Relaxed structures from a DFT study of N2O adsorbed on β-Si3N4(0001) with 6.0 F and 6.0 NH per nm²

They can include metastable forms and reference structures, such as a clean host or a free molecule. Learned potentials proposed many of the starting structures, and made any amorphous part.

A slab (F9H27N62OSi45), relaxed in r2SCAN+rVV10 with the first 60 atoms held:
144
Lattice="13.1581 0 0 -6.5791 11.3953 0 0 0 25" pbc="T T F"
H 10.907 0.976 5
H 6.859 1.361 5
H 1.971 1.461 5
H 4.328 4.775 5
H 0.28 5.159 5
H 8.55 5.26 5
H -2.251 8.573 5
H 6.859 8.957 5
H 1.971 9.058 5
H 4.546 1.866 5.36
H -0.657 2.727 5.36
H 9.268 3.005 5.359
H -2.033 5.664 5.36
H 5.922 6.525 5.36
H 2.689 6.803 5.359
H 4.546 9.463 5.36
H -0.657 10.323 5.36
H -3.89 10.602 5.359
N 8.772 0 6.197
Si 10.487 0.212 6.197
Si 7.731 1.379 6.197
Si 1.52 2.207 6.197
N -0.203 2.392 6.197
N 4.609 2.426 6.197
N 8.752 2.779 6.197
N 2.193 3.798 6.197
Si 3.908 4.011 6.197
Si 1.152 5.177 6.197
Si 8.099 6.006 6.197
N -1.97 6.225 6.197
N 6.376 6.191 6.197
N 2.173 6.577 6.197
N -4.386 7.597 6.197
Si -2.672 7.809 6.197
Si 7.731 8.975 6.197
Si 1.52 9.804 6.197
N -0.203 9.989 6.197
N 4.609 10.023 6.197
N -4.406 10.375 6.197
N 4.386 0 7.649
N 10.985 1.02 7.649
N 1.97 1.372 7.649
N 6.782 1.406 7.649
Si 5.059 1.591 7.649
Si -1.152 2.42 7.649
Si 9.251 3.586 7.649
N -2.193 3.799 7.649
N 4.406 4.818 7.649
N 0.203 5.205 7.649
N 8.549 5.171 7.649
Si -1.52 5.389 7.649
Si 5.427 6.218 7.649
Si 2.672 7.384 7.649
N 4.386 7.597 7.649
N -2.173 8.617 7.649
N 1.97 8.969 7.649
N 6.782 9.003 7.649
Si 5.059 9.188 7.649
Si -1.152 10.017 7.649
Si -3.908 11.183 7.649
N 8.771 0 9.104
Si 10.488 0.202 9.092
Si 7.738 1.386 9.093
Si 1.51 2.212 9.092
N -0.218 2.387 9.104
N 4.622 2.416 9.104
N 8.756 2.794 9.104
N 2.193 3.799 9.104
Si 3.91 4 9.093
Si 1.16 5.184 9.092
Si 8.089 6.01 9.092
N -1.956 6.215 9.104
N 6.36 6.184 9.105
N 2.176 6.593 9.105
N -4.385 7.597 9.103
Si -2.669 7.8 9.093
Si 7.738 8.98 9.091
Si 1.509 9.807 9.093
N -0.219 9.983 9.104
N 4.62 10.012 9.104
N -4.404 10.39 9.102
N 10.95 1.028 10.536
N 1.996 1.399 10.536
N 6.794 1.375 10.537
N 4.372 4.824 10.539
N 0.215 5.169 10.537
N 8.576 5.198 10.535
N -2.208 8.626 10.537
N 1.989 8.994 10.539
N 6.79 8.961 10.533
Si 5.077 1.589 10.572
Si -1.161 2.406 10.57
Si 9.247 3.603 10.569
Si -1.501 5.388 10.571
Si 5.416 6.204 10.572
Si 2.662 7.401 10.572
Si 5.074 9.184 10.57
Si -1.162 10.005 10.572
Si -3.914 11.199 10.565
N 4.385 0.001 10.669
N -2.19 3.8 10.671
N 4.384 7.596 10.673
N -0.14 2.351 11.945
N 4.609 2.494 11.949
N 8.695 2.746 11.942
N 6.439 6.151 11.945
N -1.966 6.3 11.945
N 2.107 6.541 11.947
N -0.145 9.961 11.949
N 4.613 10.097 11.944
N -4.482 10.341 11.934
Si 10.465 0.23 11.981
Si 7.731 1.356 11.981
Si 1.547 2.218 11.98
Si 3.888 4.024 11.984
Si 1.149 5.147 11.982
Si 8.126 6.016 11.98
Si -2.694 7.827 11.981
Si 7.722 8.944 11.978
Si 1.542 9.818 11.983
N 8.773 0.002 12.132
N 2.194 3.796 12.137
N -4.386 7.597 12.132
H 4.626 1.96 12.811
H -0.607 2.589 12.812
H 9.129 3.034 12.81
H -1.94 5.776 12.812
H 5.973 6.383 12.814
H 2.548 6.826 12.813
H 4.638 9.574 12.811
H -0.604 10.264 12.801
H -4.089 10.665 12.806
F 10.927 1.071 13.254
F 6.783 1.346 13.258
F 2.043 1.393 13.256
F 4.346 4.869 13.256
F 0.188 5.123 13.255
F 8.626 5.198 13.254
F -2.237 8.664 13.261
F 6.767 8.926 13.254
F 2.045 8.997 13.254
O 4.587 0.027 14.405
N -2.898 10.902 14.96
N -3.764 10.405 15.478

A slab (F9H27N62OSi45), relaxed in r2SCAN+rVV10 with the first 60 atoms held:
144
Lattice="13.1581 0 0 -6.5791 11.3953 0 0 0 25" pbc="T T F"
H 10.907 0.976 5
H 6.859 1.361 5
H 1.971 1.461 5
H 4.328 4.775 5
H 0.28 5.159 5
H 8.55 5.26 5
H -2.251 8.573 5
H 6.859 8.957 5
H 1.971 9.058 5
H 4.546 1.866 5.36
H -0.657 2.727 5.36
H 9.268 3.005 5.359
H -2.033 5.664 5.36
H 5.922 6.525 5.36
H 2.689 6.803 5.359
H 4.546 9.463 5.36
H -0.657 10.323 5.36
H -3.89 10.602 5.359
N 8.772 0 6.197
Si 10.487 0.212 6.197
Si 7.731 1.379 6.197
Si 1.52 2.207 6.197
N -0.203 2.392 6.197
N 4.609 2.426 6.197
N 8.752 2.779 6.197
N 2.193 3.798 6.197
Si 3.908 4.011 6.197
Si 1.152 5.177 6.197
Si 8.099 6.006 6.197
N -1.97 6.225 6.197
N 6.376 6.191 6.197
N 2.173 6.577 6.197
N -4.386 7.597 6.197
Si -2.672 7.809 6.197
Si 7.731 8.975 6.197
Si 1.52 9.804 6.197
N -0.203 9.989 6.197
N 4.609 10.023 6.197
N -4.406 10.375 6.197
N 4.386 0 7.649
N 10.985 1.02 7.649
N 1.97 1.372 7.649
N 6.782 1.406 7.649
Si 5.059 1.591 7.649
Si -1.152 2.42 7.649
Si 9.251 3.586 7.649
N -2.193 3.799 7.649
N 4.406 4.818 7.649
N 0.203 5.205 7.649
N 8.549 5.171 7.649
Si -1.52 5.389 7.649
Si 5.427 6.218 7.649
Si 2.672 7.384 7.649
N 4.386 7.597 7.649
N -2.173 8.617 7.649
N 1.97 8.969 7.649
N 6.782 9.003 7.649
Si 5.059 9.188 7.649
Si -1.152 10.017 7.649
Si -3.908 11.183 7.649
N 8.772 0 9.103
Si 10.488 0.202 9.092
Si 7.739 1.385 9.092
Si 1.51 2.211 9.092
N -0.219 2.387 9.104
N 4.621 2.416 9.105
N 8.755 2.794 9.104
N 2.193 3.798 9.104
Si 3.909 4 9.092
Si 1.159 5.184 9.093
Si 8.089 6.01 9.092
N -1.957 6.215 9.104
N 6.361 6.186 9.104
N 2.176 6.592 9.104
N -4.386 7.597 9.104
Si -2.669 7.799 9.092
Si 7.739 8.982 9.092
Si 1.51 9.807 9.092
N -0.218 9.983 9.104
N 4.621 10.013 9.104
N -4.403 10.391 9.104
N 10.949 1.029 10.536
N 1.994 1.398 10.537
N 6.793 1.37 10.536
N 4.368 4.83 10.534
N 0.214 5.168 10.537
N 8.573 5.197 10.536
N -2.209 8.626 10.536
N 1.995 8.995 10.536
N 6.793 8.969 10.536
Si 5.077 1.589 10.572
Si -1.164 2.408 10.569
Si 9.243 3.602 10.57
Si -1.502 5.388 10.571
Si 5.417 6.206 10.57
Si 2.664 7.4 10.571
Si 5.076 9.187 10.571
Si -1.162 10.003 10.571
Si -3.913 11.198 10.571
N 4.386 0 10.672
N -2.194 3.8 10.671
N 4.386 7.598 10.674
N -0.144 2.357 11.943
N 4.617 2.502 11.945
N 8.687 2.744 11.945
N 6.437 6.15 11.946
N -1.967 6.299 11.945
N 2.108 6.541 11.946
N -0.14 9.95 11.946
N 4.613 10.099 11.945
N -4.47 10.341 11.946
Si 10.464 0.231 11.981
Si 7.727 1.35 11.981
Si 1.542 2.217 11.979
Si 3.887 4.028 11.976
Si 1.147 5.147 11.983
Si 8.125 6.016 11.981
Si -2.694 7.827 11.981
Si 7.727 8.947 11.981
Si 1.547 9.815 11.981
N 8.773 0 12.133
N 2.195 3.795 12.136
N -4.386 7.597 12.133
H 4.685 2.003 12.824
H -0.608 2.597 12.811
H 9.122 3.031 12.812
H -1.935 5.778 12.813
H 5.973 6.398 12.81
H 2.54 6.831 12.814
H 4.639 9.576 12.812
H -0.605 10.195 12.811
H -4.019 10.616 12.81
F 10.925 1.073 13.254
F 6.767 1.326 13.253
F 2.024 1.397 13.259
F 4.338 4.871 13.255
F 0.186 5.124 13.254
F 8.624 5.197 13.254
F -2.236 8.67 13.254
F 6.767 8.923 13.254
F 2.048 8.995 13.253
N 4.042 2.461 15.229
N 3.095 3.054 15.372
O 2.105 3.674 15.518

A slab (F9H27N62OSi45), relaxed in r2SCAN+rVV10 with the first 60 atoms held:
144
Lattice="13.1581 0 0 -6.5791 11.3953 0 0 0 25" pbc="T T F"
H 10.907 0.976 5
H 6.859 1.361 5
H 1.971 1.461 5
H 4.328 4.775 5
H 0.28 5.159 5
H 8.55 5.26 5
H -2.251 8.573 5
H 6.859 8.957 5
H 1.971 9.058 5
H 4.546 1.866 5.36
H -0.657 2.727 5.36
H 9.268 3.005 5.359
H -2.033 5.664 5.36
H 5.922 6.525 5.36
H 2.689 6.803 5.359
H 4.546 9.463 5.36
H -0.657 10.323 5.36
H -3.89 10.602 5.359
N 8.772 0 6.197
Si 10.487 0.212 6.197
Si 7.731 1.379 6.197
Si 1.52 2.207 6.197
N -0.203 2.392 6.197
N 4.609 2.426 6.197
N 8.752 2.779 6.197
N 2.193 3.798 6.197
Si 3.908 4.011 6.197
Si 1.152 5.177 6.197
Si 8.099 6.006 6.197
N -1.97 6.225 6.197
N 6.376 6.191 6.197
N 2.173 6.577 6.197
N -4.386 7.597 6.197
Si -2.672 7.809 6.197
Si 7.731 8.975 6.197
Si 1.52 9.804 6.197
N -0.203 9.989 6.197
N 4.609 10.023 6.197
N -4.406 10.375 6.197
N 4.386 0 7.649
N 10.985 1.02 7.649
N 1.97 1.372 7.649
N 6.782 1.406 7.649
Si 5.059 1.591 7.649
Si -1.152 2.42 7.649
Si 9.251 3.586 7.649
N -2.193 3.799 7.649
N 4.406 4.818 7.649
N 0.203 5.205 7.649
N 8.549 5.171 7.649
Si -1.52 5.389 7.649
Si 5.427 6.218 7.649
Si 2.672 7.384 7.649
N 4.386 7.597 7.649
N -2.173 8.617 7.649
N 1.97 8.969 7.649
N 6.782 9.003 7.649
Si 5.059 9.188 7.649
Si -1.152 10.017 7.649
Si -3.908 11.183 7.649
N 8.772 0 9.104
Si 10.489 0.202 9.092
Si 7.738 1.385 9.092
Si 1.51 2.211 9.092
N -0.218 2.386 9.105
N 4.621 2.417 9.104
N 8.756 2.793 9.104
N 2.193 3.799 9.103
Si 3.909 4.001 9.092
Si 1.159 5.184 9.092
Si 8.089 6.009 9.092
N -1.959 6.214 9.104
N 6.36 6.186 9.104
N 2.176 6.593 9.104
N -4.387 7.597 9.104
Si -2.67 7.799 9.092
Si 7.738 8.982 9.092
Si 1.509 9.808 9.092
N -0.219 9.984 9.104
N 4.622 10.013 9.103
N -4.404 10.391 9.105
N 10.953 1.026 10.537
N 1.997 1.4 10.534
N 6.792 1.371 10.536
N 4.37 4.829 10.535
N 0.213 5.169 10.536
N 8.575 5.196 10.536
N -2.21 8.627 10.536
N 1.993 8.995 10.536
N 6.791 8.969 10.535
Si 5.075 1.59 10.57
Si -1.159 2.405 10.574
Si 9.245 3.601 10.571
Si -1.503 5.387 10.571
Si 5.416 6.206 10.571
Si 2.663 7.401 10.571
Si 5.075 9.186 10.57
Si -1.164 10.004 10.57
Si -3.915 11.2 10.571
N 4.385 0.001 10.673
N -2.192 3.796 10.675
N 4.384 7.598 10.675
N -0.136 2.346 11.948
N 4.613 2.503 11.944
N 8.686 2.743 11.945
N 6.438 6.152 11.945
N -1.967 6.299 11.945
N 2.105 6.544 11.946
N -0.145 9.949 11.946
N 4.606 10.094 11.948
N -4.477 10.344 11.946
Si 10.458 0.228 11.977
Si 7.723 1.351 11.982
Si 1.552 2.218 11.98
Si 3.886 4.031 11.981
Si 1.147 5.149 11.981
Si 8.126 6.016 11.98
Si -2.694 7.828 11.981
Si 7.727 8.947 11.979
Si 1.542 9.813 11.981
N 8.768 -0.001 12.134
N 2.193 3.801 12.131
N -4.386 7.597 12.13
H 4.632 1.978 12.81
H -0.6 2.582 12.817
H 9.123 3.03 12.812
H -1.935 5.779 12.813
H 5.972 6.388 12.812
H 2.541 6.831 12.814
H 4.535 9.539 12.793
H -0.611 10.187 12.813
H -4.064 10.647 12.819
F 10.917 1.079 13.249
F 2.074 1.403 13.246
F 6.765 1.329 13.255
F 4.345 4.874 13.253
F 0.187 5.124 13.253
F 8.625 5.198 13.254
F -2.235 8.668 13.256
F 6.77 8.919 13.255
F 2.046 8.994 13.251
O 0.094 0.057 14.928
N 5.722 10.778 15.089
N 4.811 10.133 15.237
